Relaxed crystal structures

AgZn2GaSe4 (I-42m), relaxed in HSE06:
{"group": "I-42m", "cell": {"a": 5.856, "c": 11.255}, "sites": [["Ag", "2a", 0, 0, 0], ["Zn", "4d", 0, 0.5, 0.25], ["Ga", "2b", 0, 0, 0.5], ["Se", "8i", 0.2343, 0.2343, 0.3712]]}
